Relaxed structures from a DFT study of the C11b MoSi2(110) / 2.8 C atoms per nm² / C11b MoSi2(110) junction

They can include metastable forms and reference structures, such as a clean host or a free molecule. Learned potentials proposed many of the starting structures, and made any amorphous part.

The stack (2 C, 40 Mo and 80 Si atoms), relaxed in r2SCAN under constraints:
122
Lattice="9.0347 0 0 4.4961 7.8366 0 0 0 34" pbc="T T F"
Si 1.114 0.645 6.5
Si 5.632 0.645 6.5
Mo 3.383 1.959 6.5
Mo 7.9 1.959 6.5
Si 5.651 3.273 6.5
Si 10.168 3.273 6.5
Si 3.362 4.564 6.5
Si 7.88 4.564 6.5
Mo 5.631 5.877 6.5
Mo 10.148 5.877 6.5
Si 7.899 7.191 6.5
Si 12.417 7.191 6.5
Mo 0 0 8.764
Mo 4.517 0 8.764
Si 2.268 1.314 8.764
Si 6.786 1.314 8.764
Si 4.497 2.604 8.764
Si 9.014 2.604 8.764
Mo 2.248 3.918 8.764
Mo 6.765 3.918 8.764
Si 4.516 5.232 8.764
Si 9.034 5.232 8.764
Si 6.745 6.523 8.764
Si 11.262 6.523 8.764
Si 1.12 0.649 11.023
Si 5.629 0.645 11.03
Mo 3.379 1.965 11.038
Mo 7.898 1.959 11.032
Si 5.646 3.27 11.023
Si 10.168 3.271 11.017
Si 3.365 4.563 11.017
Si 7.873 4.565 11.017
Mo 5.632 5.879 11.032
Mo 10.152 5.871 11.027
Si 7.901 7.193 11.03
Si 12.419 7.198 11.017
Mo 0.017 0.012 13.295
Mo 4.507 0.018 13.296
Si 2.274 1.308 13.309
Si 6.787 1.317 13.299
Si 4.499 2.597 13.31
Si 8.999 2.614 13.271
Mo 2.252 3.913 13.315
Mo 6.747 3.91 13.296
Si 9.016 5.22 13.256
Si 4.517 5.251 13.271
Si 6.742 6.524 13.299
Si 11.283 6.533 13.256
Mo 10.064 6.024 15.379
Si 10.147 3.115 15.479
Si 3.509 4.504 15.479
Si 7.804 4.561 15.524
Si 12.457 7.256 15.523
Si 1.14 0.602 15.627
Si 5.65 0.656 15.602
Mo 3.395 1.939 15.621
Mo 7.929 1.958 15.601
Si 5.676 3.23 15.627
Mo 5.618 5.852 15.6
Si 7.881 7.181 15.602
C 10.111 4.479 16.757
C 11.38 5.213 16.758
Si 2.31 1.199 17.913
Si 6.821 1.253 17.888
Si 4.575 2.511 17.913
Mo 6.839 3.84 17.915
Si 6.78 6.462 17.888
Mo 4.527 7.734 17.915
Mo 9.061 7.753 17.894
Si 9.034 2.436 17.992
Si 4.652 5.131 17.991
Si 8.947 5.188 18.036
Si 11.343 6.576 18.036
Mo 2.392 3.668 18.136
Si 1.173 0.538 20.216
Si 5.686 0.547 20.206
Mo 3.453 1.837 20.219
Mo 7.943 1.843 20.22
Si 5.714 3.168 20.216
Si 7.939 4.441 20.244
Mo 5.709 5.782 20.219
Mo 10.205 5.779 20.2
Si 7.957 7.095 20.205
Si 12.492 7.078 20.244
Si 10.208 3.159 20.259
Si 3.441 4.472 20.259
Si 2.331 1.21 22.485
Si 6.841 1.206 22.492
Si 4.556 2.498 22.485
Si 9.072 2.494 22.498
Mo 2.304 3.821 22.488
Mo 6.824 3.812 22.483
Si 4.583 5.127 22.498
Si 9.092 5.128 22.498
Si 6.811 6.421 22.492
Si 11.324 6.421 22.498
Mo 4.558 7.733 22.483
Mo 9.077 7.726 22.477
Si 1.175 0.541 24.751
Si 5.692 0.541 24.751
Mo 3.443 1.855 24.751
Mo 7.961 1.855 24.751
Si 5.712 3.168 24.751
Si 10.229 3.168 24.751
Si 3.423 4.459 24.751
Si 7.94 4.459 24.751
Mo 5.691 5.773 24.751
Mo 10.209 5.773 24.751
Si 7.96 7.087 24.751
Si 12.477 7.087 24.751
Si 2.329 1.209 27.015
Si 6.846 1.209 27.015
Si 4.558 2.5 27.015
Si 9.075 2.5 27.015
Mo 2.309 3.814 27.015
Mo 6.826 3.814 27.015
Si 4.577 5.128 27.015
Si 9.095 5.128 27.015
Si 6.806 6.418 27.015
Si 11.323 6.418 27.015
Mo 4.557 7.732 27.015
Mo 9.074 7.732 27.015

The stack (2 C, 40 Mo and 80 Si atoms), relaxed in r2SCAN under constraints:
122
Lattice="9.0347 0 0 4.4961 7.8366 0 0 0 34" pbc="T T F"
Si 1.114 0.645 6.5
Si 5.632 0.645 6.5
Mo 3.383 1.959 6.5
Mo 7.9 1.959 6.5
Si 5.651 3.273 6.5
Si 10.168 3.273 6.5
Si 3.362 4.564 6.5
Si 7.88 4.564 6.5
Mo 5.631 5.877 6.5
Mo 10.148 5.877 6.5
Si 7.899 7.191 6.5
Si 12.417 7.191 6.5
Mo 0 0 8.764
Mo 4.517 0 8.764
Si 2.268 1.314 8.764
Si 6.786 1.314 8.764
Si 4.497 2.604 8.764
Si 9.014 2.604 8.764
Mo 2.248 3.918 8.764
Mo 6.765 3.918 8.764
Si 4.516 5.232 8.764
Si 9.034 5.232 8.764
Si 6.745 6.523 8.764
Si 11.262 6.523 8.764
Si 1.117 0.645 11.017
Si 5.625 0.646 11.017
Mo 3.384 1.961 11.032
Mo 7.904 1.952 11.027
Si 5.653 3.275 11.03
Si 10.171 3.279 11.017
Si 3.368 4.567 11.023
Si 7.877 4.563 11.03
Mo 5.627 5.883 11.038
Mo 10.146 5.877 11.032
Si 7.894 7.188 11.023
Si 12.416 7.189 11.017
Si 2.269 1.332 13.271
Si 6.767 1.301 13.256
Si 4.494 2.605 13.299
Si 9.034 2.614 13.256
Mo 2.265 3.93 13.296
Mo 6.755 3.936 13.296
Si 4.522 5.226 13.31
Si 9.035 5.235 13.299
Si 6.747 6.515 13.31
Si 11.247 6.532 13.271
Mo 4.5 7.831 13.315
Mo 8.995 7.828 13.296
Mo 7.816 2.105 15.379
Si 1.261 0.585 15.479
Si 5.556 0.643 15.523
Si 10.209 3.338 15.523
Si 12.395 7.034 15.479
Mo 3.369 1.933 15.601
Si 5.633 3.262 15.602
Si 3.388 4.52 15.627
Si 7.898 4.574 15.602
Mo 5.643 5.857 15.621
Mo 10.177 5.876 15.601
Si 7.924 7.148 15.627
C 7.863 0.56 16.758
C 9.132 1.295 16.758
Si 4.532 2.544 17.888
Mo 2.279 3.815 17.915
Mo 6.814 3.835 17.895
Si 4.559 5.117 17.913
Si 9.069 5.171 17.888
Si 6.824 6.429 17.913
Mo 9.087 7.758 17.915
Si 2.405 1.212 17.992
Si 6.699 1.269 18.036
Si 9.096 2.658 18.036
Si 11.283 6.354 17.992
Mo 4.641 7.586 18.136
Si 5.692 0.523 20.244
Mo 3.462 1.864 20.22
Mo 7.957 1.861 20.2
Si 5.709 3.176 20.206
Si 10.245 3.16 20.244
Si 3.422 4.456 20.216
Si 7.934 4.465 20.206
Mo 5.701 5.755 20.219
Mo 10.192 5.761 20.22
Si 7.963 7.086 20.216
Si 1.193 0.553 20.259
Si 12.457 7.077 20.259
Si 2.336 1.208 22.499
Si 6.844 1.209 22.498
Si 4.563 2.503 22.492
Si 9.076 2.502 22.498
Mo 2.311 3.814 22.483
Mo 6.829 3.808 22.477
Si 4.58 5.128 22.485
Si 9.089 5.124 22.492
Si 6.804 6.416 22.485
Si 11.32 6.412 22.499
Mo 4.553 7.739 22.488
Mo 9.073 7.73 22.483
Si 1.175 0.54 24.751
Si 5.693 0.54 24.751
Mo 3.444 1.854 24.751
Mo 7.961 1.854 24.751
Si 5.712 3.168 24.751
Si 10.229 3.168 24.751
Si 3.423 4.458 24.751
Si 7.941 4.458 24.751
Mo 5.692 5.772 24.751
Mo 10.209 5.772 24.751
Si 7.96 7.086 24.751
Si 12.477 7.086 24.751
Si 2.329 1.209 27.015
Si 6.847 1.209 27.015
Si 4.558 2.499 27.015
Si 9.075 2.499 27.015
Mo 2.309 3.813 27.015
Mo 6.826 3.813 27.015
Si 4.577 5.127 27.015
Si 9.095 5.127 27.015
Si 6.806 6.418 27.015
Si 11.323 6.418 27.015
Mo 4.557 7.731 27.015
Mo 9.074 7.731 27.015

The stack (2 C, 40 Mo and 80 Si atoms), relaxed in r2SCAN under constraints:
122
Lattice="9.0347 0 0 4.4961 7.8366 0 0 0 34" pbc="T T F"
Si 1.114 0.645 6.5
Si 5.632 0.645 6.5
Mo 3.383 1.959 6.5
Mo 7.9 1.959 6.5
Si 5.651 3.273 6.5
Si 10.168 3.273 6.5
Si 3.362 4.564 6.5
Si 7.88 4.564 6.5
Mo 5.631 5.877 6.5
Mo 10.148 5.877 6.5
Si 7.899 7.191 6.5
Si 12.417 7.191 6.5
Mo 0 0 8.764
Mo 4.517 0 8.764
Si 2.268 1.314 8.764
Si 6.786 1.314 8.764
Si 4.497 2.604 8.764
Si 9.014 2.604 8.764
Mo 2.248 3.918 8.764
Mo 6.765 3.918 8.764
Si 4.516 5.232 8.764
Si 9.034 5.232 8.764
Si 6.745 6.523 8.764
Si 11.262 6.523 8.764
Si 1.117 0.647 11.017
Si 5.634 0.649 11.017
Mo 3.387 1.952 11.037
Mo 7.899 1.956 11.041
Si 5.65 3.269 11.031
Si 10.17 3.268 11.026
Si 3.364 4.559 11.022
Si 7.875 4.555 11.012
Mo 5.629 5.877 11.036
Mo 10.141 5.879 11.022
Si 7.897 7.192 11.022
Si 12.421 7.193 11.015
Si 9.015 5.21 13.235
Si 11.263 6.519 13.226
Mo 0.009 0.005 13.307
Mo 4.512 0.001 13.313
Si 2.272 1.323 13.295
Si 6.784 1.313 13.312
Si 4.498 2.599 13.312
Si 9.02 2.598 13.304
Mo 2.27 3.892 13.278
Mo 6.755 3.911 13.313
Si 4.525 5.219 13.29
Si 6.745 6.511 13.274
Mo 10.183 5.762 15.385
Si 12.432 7.061 15.408
Si 7.805 7.237 15.504
Si 5.586 0.629 15.611
Si 1.123 0.685 15.589
Mo 3.372 1.988 15.629
Mo 7.932 2.015 15.587
Si 5.636 3.294 15.611
Si 10.164 3.268 15.577
Si 7.847 4.526 15.559
Si 3.37 4.559 15.587
Mo 5.632 5.92 15.608
C 7.195 0.342 16.755
C 9.257 6.766 16.757
Mo 9.013 0.147 17.924
Si 2.177 1.459 17.935
Si 8.968 2.739 17.923
Si 4.412 2.76 17.925
Mo 6.718 4.044 17.905
Mo 11.217 4.042 17.883
Si 4.442 5.355 17.901
Si 11.139 6.638 17.899
Si 8.941 5.274 18.009
Si 6.611 6.66 17.953
Mo 4.349 0.233 18.128
Si 6.595 1.539 18.104
Si 1.027 0.8 20.208
Mo 3.286 2.137 20.234
Mo 7.825 2.111 20.205
Si 5.56 3.433 20.222
Si 10.094 3.418 20.217
Si 3.274 4.714 20.2
Si 7.785 4.715 20.238
Mo 5.535 6.018 20.199
Mo 10.061 6.018 20.2
Si 12.33 7.337 20.2
Si 5.544 0.794 20.286
Si 7.786 7.333 20.277
Mo 4.432 0.139 22.49
Mo 8.948 0.147 22.471
Si 2.181 1.463 22.486
Si 6.706 1.463 22.497
Si 4.41 2.754 22.49
Si 8.934 2.752 22.495
Mo 6.68 4.063 22.476
Mo 11.195 4.071 22.475
Si 4.429 5.379 22.481
Si 8.95 5.375 22.489
Si 6.651 6.668 22.5
Si 11.183 6.668 22.495
Si 1.032 0.79 24.748
Si 5.549 0.79 24.748
Mo 3.3 2.104 24.748
Mo 7.818 2.104 24.748
Si 5.569 3.418 24.748
Si 10.086 3.418 24.748
Si 3.28 4.708 24.748
Si 7.797 4.708 24.748
Mo 5.548 6.022 24.748
Mo 10.066 6.022 24.748
Si 7.817 7.336 24.748
Si 12.334 7.336 24.748
Mo 4.435 0.145 27.012
Mo 8.952 0.145 27.012
Si 2.186 1.458 27.012
Si 6.703 1.458 27.012
Si 4.415 2.749 27.012
Si 8.932 2.749 27.012
Mo 6.683 4.063 27.012
Mo 11.2 4.063 27.012
Si 4.434 5.377 27.012
Si 8.951 5.377 27.012
Si 6.663 6.667 27.012
Si 11.18 6.667 27.012

The stack (2 C, 39 Mo and 78 Si atoms), relaxed in r2SCAN under constraints:
119
Lattice="9.0347 0 0 4.4961 7.8366 0 0 0 34" pbc="T T F"
Si 1.114 0.645 6.5
Si 5.632 0.645 6.5
Mo 3.383 1.959 6.5
Mo 7.9 1.959 6.5
Si 5.651 3.273 6.5
Si 10.168 3.273 6.5
Si 3.362 4.564 6.5
Si 7.88 4.564 6.5
Mo 5.631 5.877 6.5
Mo 10.148 5.877 6.5
Si 7.899 7.191 6.5
Si 12.417 7.191 6.5
Mo 0 0 8.764
Mo 4.517 0 8.764
Si 2.268 1.314 8.764
Si 6.786 1.314 8.764
Si 4.497 2.604 8.764
Si 9.014 2.604 8.764
Mo 2.248 3.918 8.764
Mo 6.765 3.918 8.764
Si 4.516 5.232 8.764
Si 9.034 5.232 8.764
Si 6.745 6.523 8.764
Si 11.262 6.523 8.764
Si 1.116 0.642 11.039
Si 5.635 0.639 11.044
Mo 3.387 1.955 11.005
Mo 7.896 1.963 11.019
Si 5.642 3.271 11.03
Si 10.174 3.273 11.026
Si 7.886 4.571 11.019
Mo 5.633 5.871 10.999
Mo 10.149 5.88 11.012
Si 7.891 7.187 11.043
Si 12.398 7.178 11.046
Si 3.376 4.577 11.06
Mo 0.019 0.029 13.231
Si 2.263 1.315 13.256
Si 6.783 1.287 13.31
Si 4.512 2.61 13.286
Si 9.042 2.618 13.27
Mo 2.264 3.916 13.265
Mo 6.771 3.904 13.262
Si 9.034 5.228 13.264
Si 6.717 6.511 13.283
Mo 8.987 7.82 13.296
Si 4.551 5.285 13.384
Si 11.337 6.542 13.44
C 0.424 0.426 15.373
Si 5.721 0.571 15.521
Mo 7.975 1.929 15.509
Mo 3.424 1.957 15.541
Si 10.194 3.271 15.511
Si 5.585 3.443 15.518
Si 7.904 4.496 15.511
Si 3.326 4.659 15.511
Mo 10.076 5.826 15.521
Si 7.868 7.233 15.554
C 1.654 0.34 15.984
Si 4.597 5.261 17.63
Si 11.386 6.528 17.579
Mo 0.122 0.016 17.741
Si 6.847 1.271 17.723
Si 9.084 2.602 17.742
Si 2.319 1.302 17.752
Si 4.562 2.591 17.764
Mo 2.315 3.892 17.775
Mo 6.814 3.899 17.772
Si 9.099 5.205 17.779
Si 6.823 6.462 17.818
Mo 9.059 7.816 17.783
Si 1.182 0.627 19.982
Si 5.704 0.623 20.002
Mo 3.453 1.944 20.044
Mo 7.966 1.938 20.003
Si 5.706 3.254 20.012
Si 10.24 3.256 20.008
Si 3.438 4.558 19.977
Si 7.948 4.551 20.021
Mo 5.695 5.858 20.037
Mo 10.219 5.861 20.018
Si 7.964 7.181 20.025
Si 12.479 7.161 19.978
Si 2.328 1.294 22.271
Si 6.85 1.292 22.263
Si 4.566 2.589 22.269
Si 9.084 2.586 22.265
Mo 2.314 3.902 22.284
Mo 6.834 3.896 22.288
Si 4.577 5.212 22.269
Si 9.103 5.214 22.264
Si 6.81 6.504 22.27
Si 11.335 6.507 22.264
Mo 4.559 7.822 22.282
Mo 9.081 7.817 22.287
Si 1.181 0.627 24.536
Si 5.698 0.627 24.536
Mo 3.449 1.941 24.536
Mo 7.967 1.941 24.536
Si 5.718 3.255 24.536
Si 10.235 3.255 24.536
Si 3.429 4.545 24.536
Si 7.946 4.545 24.536
Mo 5.697 5.859 24.536
Mo 10.215 5.859 24.536
Si 7.966 7.173 24.536
Si 12.483 7.173 24.536
Si 2.335 1.295 26.8
Si 6.853 1.295 26.8
Si 4.564 2.586 26.8
Si 9.081 2.586 26.8
Mo 2.315 3.9 26.8
Mo 6.832 3.9 26.8
Si 4.583 5.214 26.8
Si 9.101 5.214 26.8
Si 6.812 6.504 26.8
Si 11.329 6.504 26.8
Mo 4.563 7.818 26.8
Mo 9.08 7.818 26.8

The stack (2 C, 40 Mo and 80 Si atoms), relaxed in r2SCAN under constraints:
122
Lattice="9.0347 0 0 4.4961 7.8366 0 0 0 34" pbc="T T F"
Si 1.114 0.645 6.5
Si 5.632 0.645 6.5
Mo 3.383 1.959 6.5
Mo 7.9 1.959 6.5
Si 5.651 3.273 6.5
Si 10.168 3.273 6.5
Si 3.362 4.564 6.5
Si 7.88 4.564 6.5
Mo 5.631 5.877 6.5
Mo 10.148 5.877 6.5
Si 7.899 7.191 6.5
Si 12.417 7.191 6.5
Mo 0 0 8.764
Mo 4.517 0 8.764
Si 2.268 1.314 8.764
Si 6.786 1.314 8.764
Si 4.497 2.604 8.764
Si 9.014 2.604 8.764
Mo 2.248 3.918 8.764
Mo 6.765 3.918 8.764
Si 4.516 5.232 8.764
Si 9.034 5.232 8.764
Si 6.745 6.523 8.764
Si 11.262 6.523 8.764
Si 1.127 0.645 11.033
Si 5.634 0.647 11.025
Mo 3.392 1.965 11.025
Mo 7.899 1.951 11.036
Si 5.66 3.266 11.019
Si 10.163 3.262 11.02
Si 3.343 4.562 10.99
Si 7.883 4.561 11.025
Mo 5.634 5.882 11.036
Mo 10.139 5.872 11.02
Si 7.903 7.202 11.023
Si 12.421 7.188 11.036
Si 4.514 5.114 13.141
Mo 0.048 0.035 13.297
Mo 4.519 0 13.305
Si 2.285 1.321 13.305
Si 6.791 1.316 13.313
Si 4.515 2.606 13.288
Si 9.012 2.583 13.286
Mo 6.765 3.939 13.291
Mo 11.261 3.916 13.275
Si 9.02 5.234 13.304
Si 6.803 6.529 13.287
Si 11.205 6.515 13.266
C 4.033 6.213 14.571
Si 10.006 3.405 15.416
Mo 3.525 1.989 15.521
Si 3.359 4.63 15.546
Si 5.626 0.676 15.602
Mo 7.863 1.972 15.583
Si 5.672 3.321 15.586
Si 7.872 4.595 15.599
Mo 10.112 5.888 15.618
Si 7.92 7.239 15.612
Si 1.109 0.714 15.656
Mo 5.767 5.911 15.672
Si 12.255 7.325 15.79
C 1.798 2.288 16.621
Mo 4.514 0.021 17.908
Si 6.769 1.317 17.896
Si 4.551 2.611 17.912
Si 8.95 2.599 17.937
Mo 6.762 3.921 17.894
Mo 2.292 3.953 17.901
Si 4.529 5.241 17.892
Si 9.035 5.235 17.885
Si 6.758 6.525 17.908
Si 11.256 6.501 17.915
Mo 13.505 7.835 17.928
Si 2.261 1.197 18.06
Si 1.092 0.645 20.213
Si 5.631 0.644 20.175
Mo 3.382 1.963 20.164
Mo 7.887 1.954 20.181
Si 5.65 3.284 20.176
Si 10.168 3.268 20.163
Si 3.372 4.563 20.164
Si 7.878 4.566 20.174
Mo 5.636 5.884 20.174
Mo 10.142 5.869 20.162
Si 7.903 7.184 20.179
Si 12.407 7.181 20.181
Mo 4.513 0 22.431
Si 2.266 1.315 22.444
Si 6.778 1.314 22.443
Si 4.496 2.606 22.446
Si 9.01 2.606 22.442
Mo 6.762 3.919 22.434
Mo 11.281 3.917 22.429
Si 4.513 5.231 22.437
Si 9.031 5.229 22.436
Si 6.742 6.522 22.441
Si 11.258 6.519 22.44
Mo 13.523 7.834 22.438
Si 1.11 0.644 24.699
Si 5.628 0.644 24.699
Mo 3.379 1.958 24.699
Mo 7.896 1.958 24.699
Si 5.647 3.271 24.699
Si 10.165 3.271 24.699
Si 3.358 4.562 24.699
Si 7.876 4.562 24.699
Mo 5.627 5.876 24.699
Mo 10.144 5.876 24.699
Si 7.895 7.19 24.699
Si 12.413 7.19 24.699
Si 2.265 1.312 26.963
Si 6.782 1.312 26.963
Si 4.493 2.603 26.963
Si 9.01 2.603 26.963
Mo 6.761 3.917 26.963
Mo 11.279 3.917 26.963
Si 4.513 5.231 26.963
Si 9.03 5.231 26.963
Si 6.741 6.521 26.963
Si 11.258 6.521 26.963
Mo 9.01 7.835 26.963
Mo 13.527 7.835 26.963

One of the parted halves (1 C, 20 Mo and 40 Si atoms), relaxed in r2SCAN with the first 24 atoms held:
61
Lattice="9.0347 0 0 4.4961 7.8366 0 0 0 34" pbc="T T F"
Si 1.114 0.645 6.5
Si 5.632 0.645 6.5
Mo 3.383 1.959 6.5
Mo 7.9 1.959 6.5
Si 5.651 3.273 6.5
Si 10.168 3.273 6.5
Si 3.362 4.564 6.5
Si 7.88 4.564 6.5
Mo 5.631 5.877 6.5
Mo 10.148 5.877 6.5
Si 7.899 7.191 6.5
Si 12.417 7.191 6.5
Mo 0 0 8.764
Mo 4.517 0 8.764
Si 2.268 1.314 8.764
Si 6.786 1.314 8.764
Si 4.497 2.604 8.764
Si 9.014 2.604 8.764
Mo 2.248 3.918 8.764
Mo 6.765 3.918 8.764
Si 4.516 5.232 8.764
Si 9.034 5.232 8.764
Si 6.745 6.523 8.764
Si 11.262 6.523 8.764
Si 1.125 0.648 11.034
Si 5.636 0.651 11.028
Mo 3.385 1.962 11.016
Mo 7.901 1.958 11.012
Si 5.645 3.269 11.036
Si 10.167 3.271 11.032
Si 3.368 4.566 11.036
Si 7.881 4.565 11.032
Mo 5.628 5.873 11.016
Mo 10.147 5.878 11.012
Si 7.888 7.188 11.034
Si 12.413 7.184 11.028
Mo 4.508 0.003 13.258
Si 2.271 1.321 13.32
Si 6.792 1.305 13.295
Si 4.503 2.606 13.325
Si 9.028 2.603 13.292
Mo 6.772 3.907 13.271
Mo 11.277 3.927 13.272
Si 4.511 5.228 13.326
Si 9.02 5.231 13.292
Si 6.742 6.514 13.321
Si 11.257 6.53 13.295
Mo 4.505 7.832 13.256
Mo 7.973 1.925 15.431
Mo 10.076 5.91 15.431
Si 1.163 0.59 15.527
Si 5.647 0.611 15.537
Mo 3.441 2.011 15.485
Mo 5.571 5.824 15.484
Si 7.853 7.245 15.53
Si 12.404 7.226 15.54
Si 5.876 3.122 15.624
Si 10.135 3.308 15.564
Si 7.912 4.53 15.562
Si 3.138 4.714 15.625
C 4.508 3.918 16.43

One of the parted halves (1 C, 20 Mo and 40 Si atoms), relaxed in r2SCAN with the first 24 atoms held:
61
Lattice="9.0347 0 0 4.4961 7.8366 0 0 0 34" pbc="T T F"
Si 1.175 0.541 24.751
Si 5.692 0.541 24.751
Mo 3.443 1.855 24.751
Mo 7.961 1.855 24.751
Si 5.712 3.168 24.751
Si 10.229 3.168 24.751
Si 3.423 4.459 24.751
Si 7.94 4.459 24.751
Mo 5.691 5.773 24.751
Mo 10.209 5.773 24.751
Si 7.96 7.087 24.751
Si 12.477 7.087 24.751
Si 2.329 1.209 27.015
Si 6.846 1.209 27.015
Si 4.558 2.5 27.015
Si 9.075 2.5 27.015
Mo 2.309 3.814 27.015
Mo 6.826 3.814 27.015
Si 4.577 5.128 27.015
Si 9.095 5.128 27.015
Si 6.806 6.418 27.015
Si 11.323 6.418 27.015
Mo 4.557 7.732 27.015
Mo 9.074 7.732 27.015
C 4.569 3.811 17.085
Si 4.576 2.228 17.892
Si 4.558 5.395 17.892
Si 2.343 1.162 17.953
Si 6.87 1.177 17.977
Si 9.051 2.566 17.986
Mo 2.385 3.837 18.03
Mo 6.752 3.788 18.031
Si 9.118 5.057 17.988
Si 11.3 6.446 17.976
Si 6.793 6.462 17.952
Mo 9.068 7.651 18.084
Mo 4.565 7.81 18.084
Si 5.697 0.531 20.22
Si 1.183 0.552 20.224
Mo 3.45 1.844 20.244
Si 5.708 3.164 20.19
Si 10.239 3.165 20.194
Si 3.429 4.461 20.19
Si 7.933 4.46 20.195
Mo 5.687 5.782 20.244
Si 7.954 7.074 20.223
Si 12.474 7.094 20.22
Mo 7.963 1.863 20.258
Mo 10.209 5.762 20.258
Si 2.327 1.208 22.483
Si 6.839 1.209 22.487
Si 4.564 2.503 22.479
Si 9.083 2.508 22.482
Mo 2.314 3.814 22.499
Mo 6.822 3.813 22.499
Si 4.572 5.124 22.479
Si 9.087 5.119 22.482
Si 6.808 6.419 22.483
Si 11.331 6.418 22.487
Mo 4.557 7.733 22.503
Mo 9.074 7.73 22.503

One of the parted halves (2 C, 20 Mo and 40 Si atoms), relaxed in r2SCAN with the first 24 atoms held:
62
Lattice="9.0347 0 0 4.4961 7.8366 0 0 0 34" pbc="T T F"
Si 1.114 0.645 6.5
Si 5.632 0.645 6.5
Mo 3.383 1.959 6.5
Mo 7.9 1.959 6.5
Si 5.651 3.273 6.5
Si 10.168 3.273 6.5
Si 3.362 4.564 6.5
Si 7.88 4.564 6.5
Mo 5.631 5.877 6.5
Mo 10.148 5.877 6.5
Si 7.899 7.191 6.5
Si 12.417 7.191 6.5
Mo 0 0 8.764
Mo 4.517 0 8.764
Si 2.268 1.314 8.764
Si 6.786 1.314 8.764
Si 4.497 2.604 8.764
Si 9.014 2.604 8.764
Mo 2.248 3.918 8.764
Mo 6.765 3.918 8.764
Si 4.516 5.232 8.764
Si 9.034 5.232 8.764
Si 6.745 6.523 8.764
Si 11.262 6.523 8.764
Si 1.116 0.644 11.033
Si 5.638 0.649 11.031
Mo 3.38 1.954 11.015
Mo 7.902 1.964 11.015
Si 5.645 3.269 11.031
Si 10.167 3.273 11.033
Si 3.364 4.563 11.033
Si 7.886 4.567 11.031
Mo 5.628 5.872 11.015
Mo 10.15 5.882 11.015
Si 7.893 7.188 11.03
Si 12.415 7.192 11.033
Mo 0 0 13.269
Mo 4.518 -0.001 13.269
Si 2.258 1.307 13.301
Si 6.786 1.32 13.306
Si 4.496 2.597 13.305
Si 9.026 2.611 13.301
Mo 2.248 3.918 13.269
Mo 6.766 3.918 13.269
Si 4.506 5.225 13.301
Si 9.035 5.238 13.305
Si 6.744 6.516 13.306
Si 11.273 6.529 13.301
Si 5.581 0.709 15.544
Mo 3.303 1.875 15.466
Mo 7.98 2.042 15.466
Si 5.701 3.207 15.543
Si 7.83 4.628 15.544
Mo 5.551 5.794 15.466
Mo 10.228 5.96 15.466
Si 7.949 7.126 15.543
Si 1.207 0.379 15.593
Si 10.074 3.538 15.589
Si 3.456 4.298 15.589
Si 12.321 7.456 15.59
C 1.127 1.959 16.4
C 3.373 5.877 16.399

One of the parted halves (2 C, 24 Mo and 47 Si atoms), relaxed in r2SCAN with the first 24 atoms held:
73
Lattice="9.0347 0 0 4.4961 7.8366 0 0 0 34" pbc="T T F"
Si 1.114 0.645 6.5
Si 5.632 0.645 6.5
Mo 3.383 1.959 6.5
Mo 7.9 1.959 6.5
Si 5.651 3.273 6.5
Si 10.168 3.273 6.5
Si 3.362 4.564 6.5
Si 7.88 4.564 6.5
Mo 5.631 5.877 6.5
Mo 10.148 5.877 6.5
Si 7.899 7.191 6.5
Si 12.417 7.191 6.5
Mo 0 0 8.764
Mo 4.517 0 8.764
Si 2.268 1.314 8.764
Si 6.786 1.314 8.764
Si 4.497 2.604 8.764
Si 9.014 2.604 8.764
Mo 2.248 3.918 8.764
Mo 6.765 3.918 8.764
Si 4.516 5.232 8.764
Si 9.034 5.232 8.764
Si 6.745 6.523 8.764
Si 11.262 6.523 8.764
Si 1.117 0.647 11.033
Si 5.635 0.648 11.035
Mo 3.383 1.959 11.017
Mo 7.901 1.959 11.019
Si 5.647 3.27 11.031
Si 10.165 3.271 11.03
Si 3.366 4.566 11.032
Si 7.884 4.566 11.032
Mo 5.632 5.88 11.018
Mo 10.148 5.878 11.016
Si 7.897 7.19 11.035
Si 12.414 7.19 11.033
Mo 4.515 0.009 13.28
Si 2.261 1.31 13.301
Si 6.778 1.31 13.302
Si 4.503 2.607 13.295
Si 9.021 2.605 13.294
Mo 2.255 3.911 13.27
Mo 6.762 3.916 13.27
Si 4.514 5.23 13.293
Si 9.032 5.23 13.305
Si 6.75 6.529 13.297
Si 11.265 6.526 13.286
Mo 13.526 7.835 13.288
Mo 3.376 1.961 15.544
Mo 7.91 1.974 15.529
Si 3.36 4.578 15.544
Si 7.874 4.563 15.539
Mo 5.642 5.876 15.534
Mo 10.12 5.868 15.491
Si 1.117 0.643 15.598
Si 5.661 0.632 15.6
Si 5.651 3.264 15.572
Si 10.162 3.274 15.563
Si 7.906 7.195 15.582
Si 12.414 7.196 15.582
Mo 6.778 3.925 17.709
Mo 11.333 4.021 17.695
Si 8.981 5.223 17.746
Mo 9.086 7.788 17.72
Mo 13.485 7.788 17.749
Si 2.293 1.353 17.83
Si 4.508 2.569 17.795
Si 9.006 2.559 17.81
Si 4.582 5.189 17.801
Si 6.736 6.528 17.83
Si 6.807 1.336 17.886
C 10.635 6.159 18.148
C 12.003 6.104 18.315

One of the parted halves (16 Mo and 33 Si atoms), relaxed in r2SCAN with the first 24 atoms held:
49
Lattice="9.0347 0 0 4.4961 7.8366 0 0 0 34" pbc="T T F"
Si 1.175 0.541 24.751
Si 5.692 0.541 24.751
Mo 3.443 1.855 24.751
Mo 7.961 1.855 24.751
Si 5.712 3.168 24.751
Si 10.229 3.168 24.751
Si 3.423 4.459 24.751
Si 7.94 4.459 24.751
Mo 5.691 5.773 24.751
Mo 10.209 5.773 24.751
Si 7.96 7.087 24.751
Si 12.477 7.087 24.751
Si 2.329 1.209 27.015
Si 6.846 1.209 27.015
Si 4.558 2.5 27.015
Si 9.075 2.5 27.015
Mo 2.309 3.814 27.015
Mo 6.826 3.814 27.015
Si 4.577 5.128 27.015
Si 9.095 5.128 27.015
Si 6.806 6.418 27.015
Si 11.323 6.418 27.015
Mo 4.557 7.732 27.015
Mo 9.074 7.732 27.015
Si 11.333 7.731 18.532
Si 1.208 0.504 20.216
Si 5.5 0.677 20.185
Si 12.669 6.95 20.186
Si 7.926 7.122 20.216
Mo 7.928 1.853 20.253
Si 5.695 3.198 20.252
Si 10.192 3.206 20.27
Si 3.439 4.428 20.252
Si 7.977 4.419 20.271
Mo 10.24 5.773 20.253
Mo 3.373 1.891 20.358
Mo 5.76 5.734 20.359
Si 6.845 1.207 22.428
Si 11.323 6.42 22.428
Si 2.312 1.21 22.483
Si 4.553 2.508 22.487
Si 9.069 2.494 22.458
Mo 2.301 3.823 22.527
Mo 6.832 3.804 22.528
Si 4.58 5.118 22.487
Si 9.099 5.132 22.458
Si 6.822 6.416 22.482
Mo 4.553 7.728 22.498
Mo 9.077 7.735 22.498
